Relaxed structures from a DFT study of Sc substituting for Al at the asymmetric 35.4° grain boundary (1 -4 1)/(-11 -4 5) (Σ27) in L12 Al3Sc

They can include metastable forms and reference structures, such as a clean host or a free molecule. Learned potentials proposed many of the starting structures, and made any amorphous part.

A form of the boundary (Al275Sc113), relaxed in r2SCAN:
388
Lattice="13.5538 0 -0.0098 -6.1608 15.6828 0.0111 1.5061 -1.3954 32.5977" pbc="T T T"
Sc 6.777 0 0
Al 8.01 2.618 0.019
Sc 9.239 5.228 0.013
Al 0.647 4.51 0.447
Al -0.596 1.903 0.459
Al 1.864 7.125 0.471
Al 3.078 9.738 0.496
Al 4.293 12.355 0.526
Al 5.533 14.959 0.496
Al 4.324 1.159 0.951
Sc 5.54 3.769 0.965
Al 6.775 6.374 0.977
Sc 7.989 8.987 0.989
Al -4.336 11.602 0.964
Sc -3.079 14.225 0.966
Al 10.476 3.05 1.431
Al -1.826 5.665 1.423
Al -0.609 8.279 1.43
Al 9.236 0.431 1.455
Al 0.621 10.889 1.452
Al 1.841 13.508 1.475
Sc 1.883 2.327 1.886
Al 3.105 4.94 1.915
Sc 4.327 7.548 1.946
Al -5.538 15.393 1.92
Al 5.523 10.171 1.955
Sc 6.739 12.784 1.984
Al 6.769 1.599 2.431
Al 8.003 4.188 2.436
Al 9.247 6.814 2.432
Al -3.092 9.428 2.419
Al -1.852 12.024 2.389
Al -0.614 14.647 2.399
Sc 11.727 0.884 2.844
Al -0.556 3.502 2.862
Sc 0.647 6.116 2.874
Al 1.868 8.726 2.903
Sc 3.062 11.355 2.935
Al 4.283 13.987 3.02
Al -4.339 13.192 3.329
Al 3.104 0.162 3.375
Al 4.32 2.741 3.424
Al 5.568 5.327 3.427
Al 6.772 7.989 3.431
Al 7.978 10.563 3.392
Al 9.238 2.045 3.782
Sc 10.518 4.66 3.813
Sc -0.619 9.86 3.827
Al -1.833 7.258 3.853
Sc 1.788 15.115 3.887
Al 0.584 12.45 3.964
Al 0.711 1.298 4.305
Al 1.932 3.958 4.303
Al 3.123 6.542 4.341
Al 4.35 9.203 4.402
Al 6.675 14.425 4.425
Al 5.485 11.767 4.452
Sc -1.911 13.624 4.731
Al 5.491 0.548 4.76
Al -3.112 10.967 4.789
Sc 6.784 3.09 4.936
Al 8.03 5.772 4.883
Sc 9.225 8.372 4.852
Al 11.873 2.471 5.103
Al -0.616 5.143 5.345
Al 0.613 7.711 5.274
Al 1.83 10.304 5.352
Al 3.074 13.011 5.435
Al -4.32 14.757 5.616
Sc 8.001 12.152 5.68
Sc 10.273 0.257 5.815
Al 4.284 4.341 5.78
Sc 5.591 6.914 5.815
Sc 3.176 1.65 5.982
Al 6.768 9.568 5.954
Al 9.203 3.762 6.157
Al 0.506 13.936 6.245
Al 10.561 6.203 6.323
Al -1.788 8.703 6.258
Al 0.662 3.072 6.452
Al 3.21 8.212 6.627
Sc 13.25 0.352 6.848
Sc 1.884 5.701 6.785
Sc -1.121 11.49 6.803
Al 5.564 13.483 6.783
Sc 4.258 10.859 7.078
Al 8.171 7.099 7.432
Sc 6.179 0.684 7.599
Sc 11.551 3.545 7.582
Al 1.574 11.79 7.561
Al -2.173 14.561 7.557
Al 8.793 1.812 7.748
Sc 0.803 9.027 7.778
Sc 9.419 9.975 7.863
Sc 2.69 14.482 8.093
Al 4.817 5.507 8.151
Sc -4.712 13.414 8.163
Al 2.695 3.564 8.302
Al 6.828 11.419 8.277
Al 11.112 0.779 8.626
Sc -1.185 6.939 8.596
Sc 6.099 8.537 8.679
Al 0.222 2.32 8.795
Sc 7.474 4.217 8.821
Al 9.994 5.517 8.938
Al 0.012 13.593 8.871
Al 5.03 2.691 9.199
Al -2.369 12.127 9.18
Sc 2.649 0.968 9.367
Sc 3.199 7.655 9.359
Al 1.201 5.675 9.634
Al 13.706 -0.365 9.692
Sc 5.224 13.713 9.674
Al 2.763 12.222 9.89
Al 9.95 2.945 10.009
Al -1.134 4.43 10.045
Al 7.521 1.467 10.1
Al -2.248 9.275 10.073
Sc 0.152 10.943 10.051
Al 5.103 -0.006 10.314
Sc 8.798 7.758 10.271
Al 6.245 6.284 10.514
Al 5.096 10.895 10.464
Al -3.546 14.126 10.605
Sc 3.773 4.785 10.731
Al 7.606 12.616 10.665
Al 0.232 8.142 10.933
Al 9.949 0.238 11.028
Al 1.389 3.239 10.978
Al 2.598 9.779 11.05
Sc 12.404 1.77 11.106
Al 11.241 6.661 11.278
Sc 1.363 14.471 11.297
Al 8.715 5.109 11.42
Al 7.489 9.95 11.543
Al -1.099 13.006 11.519
Al 6.295 3.641 11.573
Sc -3.552 11.434 11.64
Al 3.835 2.121 11.796
Sc 5.029 8.442 11.946
Al 1.376 0.621 12.011
Al 2.576 6.956 12.15
Al 6.294 14.768 12.126
Al 3.841 13.305 12.241
Sc 0.126 5.481 12.334
Al 11.195 3.973 12.467
Al 1.361 11.825 12.453
Sc 8.749 2.447 12.592
Al -1.106 10.272 12.553
Al 6.302 0.972 12.744
Al 9.973 8.794 12.703
Al 7.514 7.309 12.872
Sc 3.848 -0.512 12.95
Al 5.071 5.797 13.079
Al -4.788 13.628 13.102
Sc 6.28 12.096 13.165
Al 2.596 4.313 13.295
Al 3.816 10.628 13.4
Al 0.123 2.8 13.464
Al 11.195 1.281 13.59
Sc 1.327 9.137 13.577
Al 8.752 -0.209 13.704
Al -1.121 7.644 13.716
Sc 9.971 6.146 13.862
Al 0.137 13.999 13.902
Al 7.515 4.644 14.027
Al -2.33 12.48 14.05
Sc 5.061 3.14 14.215
Al 8.746 10.967 14.172
Al 6.289 9.467 14.316
Al 2.594 1.642 14.403
Sc 13.676 0.132 14.546
Al 3.81 7.974 14.528
Al 1.348 6.487 14.715
Al 5.061 14.295 14.683
Sc 2.595 12.819 14.839
Al -1.116 4.985 14.878
Al 9.969 3.481 15.024
Al 0.126 11.317 15.015
Sc -2.337 9.811 15.142
Al 7.518 1.983 15.175
Al 8.753 8.307 15.303
Al 5.059 0.484 15.351
Sc 6.29 6.815 15.484
Al -3.569 14.656 15.5
Al 7.515 13.142 15.632
Al 3.828 5.312 15.683
Al 5.055 11.64 15.786
Sc 1.359 3.823 15.857
Al 12.445 2.312 16.007
Al 2.588 10.151 15.971
Sc 9.978 0.806 16.133
Al 0.119 8.652 16.149
Al 7.518 -0.691 16.3
Al 11.215 7.151 16.29
Al 8.757 5.649 16.45
Sc -1.102 13.495 16.467
Al 6.287 4.15 16.628
Al -3.57 11.989 16.593
Sc 7.517 10.478 16.742
Al 3.82 2.661 16.813
Al 5.047 8.989 16.916
Al 1.361 1.159 16.967
Al 12.444 -0.355 17.099
Sc 2.585 7.487 17.115
Al 3.816 13.817 17.248
Al 0.123 5.994 17.297
Al 1.358 12.318 17.424
Sc 11.213 4.491 17.457
Al 8.749 2.984 17.585
Al -1.093 10.82 17.575
Al 9.992 9.316 17.721
Sc 6.281 1.482 17.76
Al 3.815 0.007 17.916
Al 7.528 7.815 17.884
Al 5.066 6.327 18.071
Sc -4.8 14.169 18.053
Al 6.281 12.659 18.197
Al 2.587 4.835 18.283
Al 0.129 3.334 18.428
Sc 3.815 11.161 18.384
Al 11.205 1.821 18.549
Al 1.36 9.657 18.572
Al 8.739 0.302 18.697
Sc -1.095 8.155 18.737
Al 9.997 6.657 18.884
Al 0.123 14.51 18.895
Sc 7.548 5.164 19.023
Al -2.319 13.02 19.009
Al 8.753 11.501 19.136
Al 5.06 3.673 19.199
Al 6.28 9.988 19.304
Sc 2.595 2.206 19.434
Al 13.663 0.673 19.497
Al 3.805 8.504 19.52
Sc 5.027 14.814 19.649
Al 1.362 6.992 19.727
Al -1.097 5.507 19.896
Al 2.574 13.329 19.855
Al 9.982 4.029 20.047
Sc 0.126 11.854 20.007
Al 7.515 2.477 20.146
Al -2.319 10.328 20.132
Sc 8.75 8.82 20.265
Al 5.034 0.996 20.358
Al 6.299 7.346 20.45
Al 2.581 -0.466 20.474
Al 7.5 13.68 20.588
Sc 3.847 5.86 20.654
Al 5.041 12.18 20.804
Sc 12.428 2.867 20.96
Al 2.581 10.66 21.027
Al 9.975 1.296 21.081
Al 1.387 4.352 21.056
Al 0.161 9.192 21.179
Sc 7.513 -0.17 21.302
Al -2.366 7.641 21.321
Al 6.278 4.522 21.549
Sc -3.528 12.531 21.493
Al 7.486 11.062 21.622
Al -1.074 14.064 21.571
Al 8.644 6.159 21.666
Al 1.27 1.685 21.934
Sc 5.103 9.516 21.868
Al 12.421 0.175 21.994
Al 3.78 3.406 22.135
Al 2.631 8.018 22.085
Sc 0.078 6.543 22.328
Al 3.773 14.307 22.285
Sc 8.724 3.359 22.549
Al 11.123 5.026 22.527
Al 1.354 12.835 22.5
Al 10.01 9.871 22.554
Al -1.074 11.356 22.59
Al 6.113 2.079 22.709
Sc 3.652 0.588 22.926
Al -4.83 14.666 22.907
Al 7.675 8.626 22.965
Sc 5.677 6.646 23.24
Sc 6.226 13.334 23.232
Al 11.245 2.174 23.419
Al 3.845 11.61 23.4
Al 8.864 0.708 23.729
Al -1.119 8.784 23.661
Sc 1.402 10.084 23.778
Al 8.654 11.981 23.804
Sc 2.777 5.764 23.921
Sc 10.061 7.362 24.003
Al -2.236 13.522 23.974
Al 2.048 2.882 24.323
Al 6.18 10.737 24.297
Sc 13.587 0.888 24.436
Al 4.058 8.795 24.448
Sc 6.185 -0.181 24.506
Sc -0.544 4.326 24.737
Sc 8.072 5.275 24.821
Al 0.083 12.49 24.852
Al 11.049 -0.259 25.042
Al 7.302 2.511 25.038
Sc -2.675 10.756 25.017
Sc 2.696 13.617 25.001
Al 0.705 7.202 25.168
Sc 4.617 3.442 25.522
Al 3.312 0.818 25.816
Sc 9.996 2.811 25.796
Sc 6.991 8.601 25.815
Sc -4.375 13.949 25.751
Al 5.666 6.089 25.972
Al 8.213 11.229 26.147
Al 10.663 5.598 26.342
Al -1.685 8.099 26.276
Al 8.37 0.365 26.354
Al -0.327 10.539 26.443
Al 2.108 4.733 26.645
Sc 5.7 12.651 26.617
Sc 3.284 7.388 26.785
Al 4.592 9.96 26.819
Sc -1.397 14.044 26.785
Sc 0.875 2.149 26.919
Al 13.196 -0.455 26.984
Al 5.801 1.291 27.164
Al 7.046 3.997 27.248
Al 8.263 6.59 27.325
Al 9.492 9.159 27.255
Al -2.997 11.831 27.496
Sc -0.349 5.929 27.748
Al 0.845 8.53 27.717
Sc 2.091 11.212 27.663
Al 11.987 3.334 27.81
Al 3.385 13.753 27.84
Sc 10.787 0.678 27.868
Al 3.39 2.534 28.148
Al 2.201 -0.123 28.174
Al 4.526 5.098 28.197
Al 5.752 7.759 28.258
Al 6.943 10.343 28.296
Al 8.165 13.003 28.294
Al 8.292 1.851 28.635
Sc 7.088 -0.814 28.712
Al 10.709 7.043 28.746
Sc 9.495 4.442 28.772
Sc -1.642 9.642 28.786
Al -0.363 12.256 28.817
Al 0.897 3.738 29.208
Al 2.103 6.312 29.168
Al 3.308 8.974 29.172
Al 4.555 11.56 29.175
Al 5.772 14.139 29.224
Al 13.214 1.109 29.27
Al 4.593 0.314 29.579
Sc 5.813 2.946 29.664
Al 7.008 5.576 29.696
Sc 8.229 8.185 29.725
Al 9.432 10.799 29.738
Sc -2.851 13.417 29.755
Al 9.49 -0.346 30.2
Al 10.728 2.278 30.211
Al 11.967 4.873 30.18
Al -0.372 7.487 30.167
Al 0.873 10.113 30.164
Al 2.107 12.702 30.168
Sc 2.137 1.517 30.615
Al 3.353 4.13 30.644
Al 14.414 -1.092 30.679
Sc 4.548 6.753 30.653
Al 5.771 9.361 30.684
Sc 6.993 11.975 30.713
Al 7.035 0.794 31.124
Al 8.254 3.412 31.147
Al -0.36 13.87 31.144
Al 9.485 6.022 31.169
Al 10.701 8.636 31.176
Al -1.601 11.251 31.168
Sc 11.954 0.076 31.634
Al 13.212 2.699 31.636
Sc 0.886 5.315 31.61
Al 2.1 7.927 31.622
Sc 3.336 10.532 31.634
Al 4.551 13.143 31.648
Al 3.342 -0.657 32.103
Al 4.583 1.946 32.073
Al 5.798 4.563 32.103
Al 7.011 7.176 32.129
Al 9.472 12.398 32.14
Al 8.229 9.791 32.152
Al -1.574 6.446 32.598
Sc -0.363 9.074 32.587
Al 0.865 11.683 32.58

A form of the boundary (Al275Sc113), relaxed in r2SCAN:
388
Lattice="13.5538 0 -0.0109 -6.1608 15.6828 0.0042 0.8557 -0.583 32.7218" pbc="T T T"
Sc 6.777 0 0
Al -3.08 7.841 0
Sc -1.87 10.471 0.059
Al -0.636 13.087 0.051
Al -0.622 1.888 0.455
Al 0.602 4.483 0.458
Al 1.826 7.107 0.482
Al 3.073 9.758 0.507
Al 4.319 12.375 0.516
Al 5.54 14.967 0.498
Sc 5.54 3.744 0.916
Al 4.323 1.148 1.004
Al 6.808 6.359 0.991
Sc 8.021 9.013 0.97
Al -4.311 11.627 1.033
Sc -3.094 14.237 1.003
Al 9.247 0.455 1.423
Al 10.479 3.049 1.438
Al -1.85 5.642 1.473
Al -0.619 8.282 1.463
Al 0.609 10.925 1.478
Al 1.851 13.526 1.457
Sc 4.322 7.564 1.846
Sc 1.84 2.268 1.879
Al 3.07 4.912 1.851
Al 5.545 10.19 1.915
Sc 6.781 12.795 1.996
Al -5.539 15.375 1.973
Al 8.036 4.105 2.341
Al 6.768 1.617 2.426
Al 9.307 6.853 2.358
Al -3.095 9.457 2.474
Al -1.868 12.103 2.519
Al -0.65 14.664 2.485
Sc 11.712 0.842 2.874
Al -0.622 3.462 2.885
Sc 0.628 6.101 2.901
Al 1.844 8.719 2.877
Sc 3.099 11.361 2.898
Al 4.299 13.971 2.983
Al 5.438 5.28 3.333
Al 4.323 2.743 3.399
Al 6.719 8.035 3.37
Al 3.103 0.126 3.463
Al 8.005 10.583 3.46
Al -4.307 13.221 3.498
Al 9.274 2.007 3.793
Sc 1.824 15.141 3.782
Al -1.831 7.321 3.898
Sc -0.604 9.913 3.851
Al 0.598 12.525 3.922
Sc 10.397 4.707 3.979
Al 1.874 3.805 4.164
Al 3.124 6.705 4.18
Al 0.623 1.267 4.349
Al 7.826 5.834 4.289
Al 4.376 9.135 4.306
Al 5.552 11.759 4.373
Al 6.717 14.388 4.476
Al 5.54 0.652 4.779
Sc 9.139 8.359 4.874
Al -3.08 11.108 4.888
Sc 6.951 3.182 4.973
Sc -1.782 13.73 5.142
Al 11.758 2.433 5.193
Al -0.585 5.044 5.241
Al 1.928 10.121 5.166
Al 3.003 13.001 5.37
Sc 5.628 6.687 5.784
Al -4.409 14.771 5.785
Sc 3.126 1.735 5.947
Sc 7.922 11.995 5.947
Sc 0.444 7.773 6.019
Al 6.66 9.394 6.016
Sc 9.827 0.239 6.154
Sc 2.359 5.387 6.32
Al -1.919 9.235 6.353
Al 1.011 14.33 6.421
Al 0.648 3.042 6.5
Al 10.945 6.607 6.45
Al 8.534 5.231 6.607
Sc 4.211 10.787 6.614
Al 3.271 8.016 6.742
Sc 0.077 11.489 6.708
Al 5.376 13.541 6.71
Sc 12.984 0.463 6.906
Al 4.893 3.874 6.914
Sc 11.023 3.892 7.502
Al 8.449 2.433 7.604
Sc 5.909 1.018 7.662
Al -0.044 5.43 7.794
Al 9.45 8.898 7.797
Al 7.317 7.348 7.936
Al -2.676 14.968 7.867
Al 1.857 9.748 8.128
Sc -2.822 11.762 8.075
Sc 8.204 13.692 8.32
Al 4.465 6.042 8.352
Al 5.949 11.802 8.532
Al 2.3 4.074 8.598
Al 10.769 1.303 8.67
Al -0.358 13.672 8.657
Al 2.24 15.455 8.692
Al -0.268 2.702 8.815
Sc -1.414 7.775 8.833
Sc 2.48 12.478 8.824
Al 9.674 6.121 8.939
Sc 7.068 4.57 9.009
Sc 5.064 9.017 8.998
Al 8.266 10.885 9.221
Sc 1.743 7.115 9.297
Sc 2.231 1.421 9.439
Al 4.709 2.948 9.429
Sc 4.801 14.312 9.621
Al 13.346 0.066 9.812
Sc -0.174 11.01 9.919
Al 9.616 3.425 10.044
Al -1.448 4.936 9.994
Al 7.204 1.854 10.153
Al 4.739 0.294 10.293
Al -2.709 9.745 10.308
Sc 8.407 8.212 10.443
Al -3.849 14.482 10.521
Al 5.978 6.708 10.641
Al 7.133 13.037 10.803
Sc 3.559 5.16 10.904
Al 2.377 9.929 10.859
Al 4.646 11.495 10.865
Al 1.036 3.711 10.962
Al 9.61 0.688 11.17
Sc 12.044 2.225 11.186
Al -0.185 8.503 11.268
Sc 1.021 14.827 11.258
Al 10.894 7.074 11.381
Al -1.422 13.287 11.365
Al 8.408 5.542 11.504
Al 5.989 4.006 11.705
Al 7.085 10.391 11.731
Sc -3.929 11.876 11.674
Al 3.486 2.47 11.889
Al 1.039 1.027 12.057
Sc 4.713 8.824 12.104
Al 2.274 7.342 12.238
Al 3.485 13.658 12.178
Al 5.909 15.201 12.203
Al 1.111 12.146 12.288
Sc -0.184 5.872 12.36
Al 10.868 4.403 12.536
Al -1.403 10.721 12.614
Sc 8.427 2.868 12.655
Al 5.972 1.333 12.774
Al 9.648 9.232 12.813
Sc 3.521 -0.18 12.939
Al 7.199 7.727 13.002
Al -5.13 14.044 13.147
Al 4.749 6.192 13.201
Sc 5.943 12.54 13.331
Al 2.261 4.683 13.367
Al 3.493 11.038 13.437
Al -0.209 3.208 13.517
Sc 1.053 9.554 13.624
Al 8.399 0.184 13.749
Al 10.854 1.699 13.666
Al -1.426 8.052 13.778
Al -0.19 14.346 13.869
Sc 9.652 6.554 13.952
Al 7.201 5.033 14.124
Al -2.656 12.872 14.075
Al 8.418 11.377 14.246
Sc 4.739 3.521 14.274
Al 5.954 9.888 14.435
Al 2.277 2.014 14.457
Sc 13.339 0.533 14.611
Al 3.491 8.375 14.616
Al 4.699 14.719 14.75
Al 1.028 6.876 14.762
Sc 2.254 13.209 14.848
Al -1.438 5.389 14.93
Al -0.194 11.718 15.027
Al 9.64 3.878 15.097
Al 7.189 2.357 15.242
Sc -2.659 10.218 15.216
Al 4.752 0.856 15.384
Al 8.429 8.718 15.396
Al -3.884 15.049 15.542
Sc 5.97 7.217 15.56
Al 3.501 5.7 15.736
Al 7.191 13.562 15.711
Sc 1.029 4.199 15.906
Al 4.708 12.064 15.871
Al 2.256 10.562 16.024
Al 12.113 2.707 16.073
Sc 9.639 1.212 16.221
Al -0.202 9.052 16.187
Al 7.192 -0.292 16.361
Al 10.888 7.549 16.35
Al 8.424 6.046 16.535
Sc -1.416 13.887 16.502
Al -3.89 12.391 16.65
Al 5.967 4.536 16.698
Sc 7.194 10.899 16.817
Al 3.514 3.034 16.851
Al 1.031 1.536 17.011
Al 4.722 9.398 16.986
Al 12.107 0.049 17.181
Sc 2.252 7.881 17.163
Al -0.207 6.38 17.326
Al 3.47 14.242 17.338
Sc 10.881 4.88 17.507
Al 1.033 12.741 17.48
Al -1.418 11.22 17.625
Al 8.417 3.38 17.695
Al 9.66 9.71 17.792
Sc 5.968 1.889 17.875
Al 3.524 0.38 17.973
Al 7.195 8.222 17.96
Al 4.731 6.723 18.106
Sc -5.117 14.565 18.111
Al 2.268 5.21 18.287
Al 5.945 13.084 18.266
Sc 3.483 11.577 18.448
Al -0.195 3.721 18.476
Al 10.879 2.226 18.648
Al 1.021 10.065 18.599
Sc -1.429 8.544 18.77
Al 8.412 0.752 18.853
Al 9.649 7.046 18.944
Al -0.177 14.914 18.974
Sc 7.169 5.544 19.099
Al -2.632 13.399 19.056
Al 8.432 11.89 19.206
Al 4.729 4.06 19.286
Sc 2.279 2.558 19.392
Al 5.961 10.415 19.355
Al 3.473 8.906 19.522
Al 13.352 1.054 19.575
Al 1.023 7.371 19.721
Sc 4.702 15.278 19.783
Al -1.426 5.866 19.91
Al 2.251 13.765 19.948
Al 9.626 4.377 20.109
Sc -0.204 12.231 20.067
Al -2.646 10.695 20.187
Al 7.112 2.952 20.434
Sc 8.407 9.226 20.363
Al 2.313 -0.103 20.52
Al 4.737 1.441 20.544
Al 5.949 7.757 20.484
Sc 3.51 6.274 20.619
Al 7.183 14.071 20.665
Al 4.736 12.629 20.833
Sc 12.151 3.222 21.049
Al 1.138 4.707 20.991
Al 2.233 11.092 21.018
Al -0.185 9.557 21.219
Al -2.671 8.024 21.341
Al 9.644 1.812 21.358
Sc 7.201 0.271 21.465
Al 8.408 6.595 21.455
Sc -3.822 12.873 21.536
Al -1.388 14.41 21.553
Sc 4.663 9.938 21.818
Al 7.186 11.387 21.761
Al 1.09 2.061 21.92
Al 3.577 3.603 21.857
Al 5.846 5.169 21.863
Al 2.244 8.39 22.082
Al 12.071 0.616 22.201
Sc -0.184 6.886 22.28
Al 10.932 5.353 22.414
Al 3.483 14.804 22.429
Al 1.019 13.244 22.57
Al 9.67 10.163 22.728
Al -1.393 11.673 22.679
Sc 8.396 4.089 22.803
Al -5.124 15.032 22.911
Sc 3.421 0.786 23.102
Al 3.513 12.15 23.293
Sc 5.991 13.677 23.283
Sc 6.479 7.983 23.426
Al -0.044 4.213 23.502
Sc 3.158 6.081 23.724
Sc 1.154 10.529 23.713
Al -1.452 8.977 23.784
Sc 5.742 2.62 23.899
Sc 9.636 7.323 23.89
Al 8.49 12.397 23.908
Al 5.982 -0.357 24.03
Al 8.58 1.426 24.065
Al 5.923 11.024 24.124
Al -2.547 13.795 24.053
Al 2.273 3.296 24.19
Sc 0.018 1.406 24.403
Al 3.757 9.056 24.371
Sc 11.044 3.336 24.647
Al 6.366 5.35 24.595
Al 0.905 7.75 24.786
Al 10.898 0.13 24.855
Al -1.228 6.201 24.926
Al 8.266 9.668 24.928
Al -0.226 12.665 25.118
Sc 2.313 14.08 25.06
Sc -2.801 11.206 25.22
Al 3.329 11.224 25.809
Sc -4.761 14.635 25.816
Al 2.847 1.557 26.012
Sc 8.145 3.609 26.014
Al 4.951 7.082 25.981
Sc 4.011 4.312 26.109
Al -0.311 9.867 26.116
Al 7.575 12.056 26.223
Al 7.212 0.768 26.302
Al -2.723 8.491 26.272
Al 10.142 5.863 26.37
Sc 5.863 9.711 26.402
Sc -1.605 14.859 26.568
Al 1.563 5.705 26.706
Sc 7.779 7.325 26.703
Sc 0.301 3.103 26.776
Sc 5.096 13.363 26.775
Al 12.632 0.327 26.938
Sc 2.595 8.411 26.938
Al 5.22 2.098 27.352
Al 8.808 10.054 27.481
Al -3.535 12.665 27.529
Sc 10.005 1.368 27.581
Al 6.294 4.977 27.556
Sc 1.271 11.916 27.749
Al 11.302 3.991 27.835
Sc -0.917 6.739 27.849
Al 2.682 14.446 27.943
Al 1.506 0.71 28.247
Al 2.671 3.339 28.349
Al 3.846 5.963 28.417
Al 0.396 9.265 28.434
Al 7.599 13.831 28.374
Al 5.098 8.393 28.542
Al 6.348 11.294 28.559
Sc -2.174 10.392 28.743
Al 7.624 2.573 28.8
Al 10.054 7.777 28.824
Sc 6.399 -0.043 28.94
Sc 8.826 5.186 28.872
Al -1.052 13.092 28.93
Al 12.529 1.877 29.224
Al 0.217 4.516 29.262
Al 3.899 12.356 29.324
Al 5.12 14.972 29.26
Al 1.503 7.063 29.352
Al 2.785 9.818 29.389
Al 3.924 1.127 29.74
Sc 5.123 3.737 29.824
Al 6.378 6.379 29.845
Sc 7.595 8.997 29.821
Al 8.845 11.636 29.837
Sc -3.489 14.257 29.848
Al 8.873 0.434 30.237
Al 10.09 2.995 30.203
Al 11.317 5.641 30.248
Al 1.454 13.481 30.296
Al -1.084 8.245 30.364
Al 0.186 10.993 30.382
Al 13.761 -0.276 30.749
Sc 1.442 2.303 30.726
Al 2.677 4.908 30.807
Sc 6.382 12.83 30.843
Sc 3.9 7.534 30.877
Al 5.153 10.186 30.872
Al 7.613 4.174 31.245
Al 10.072 9.456 31.25
Al 6.372 1.572 31.265
Al 8.841 6.816 31.259
Al -2.256 12.049 31.284
Al -1.025 14.644 31.3
Sc 11.316 0.862 31.72
Al 12.533 3.471 31.69
Al 1.415 8.739 31.732
Al 3.899 13.95 31.719
Sc 0.201 6.086 31.753
Sc 2.682 11.354 31.806
Al 2.682 0.131 32.225
Al 3.903 2.723 32.207
Al 5.15 5.34 32.216
Al 6.397 7.991 32.241
Al 7.62 10.615 32.264
Al 8.845 13.21 32.268
Al 8.859 2.011 32.672
Sc 10.093 4.628 32.664
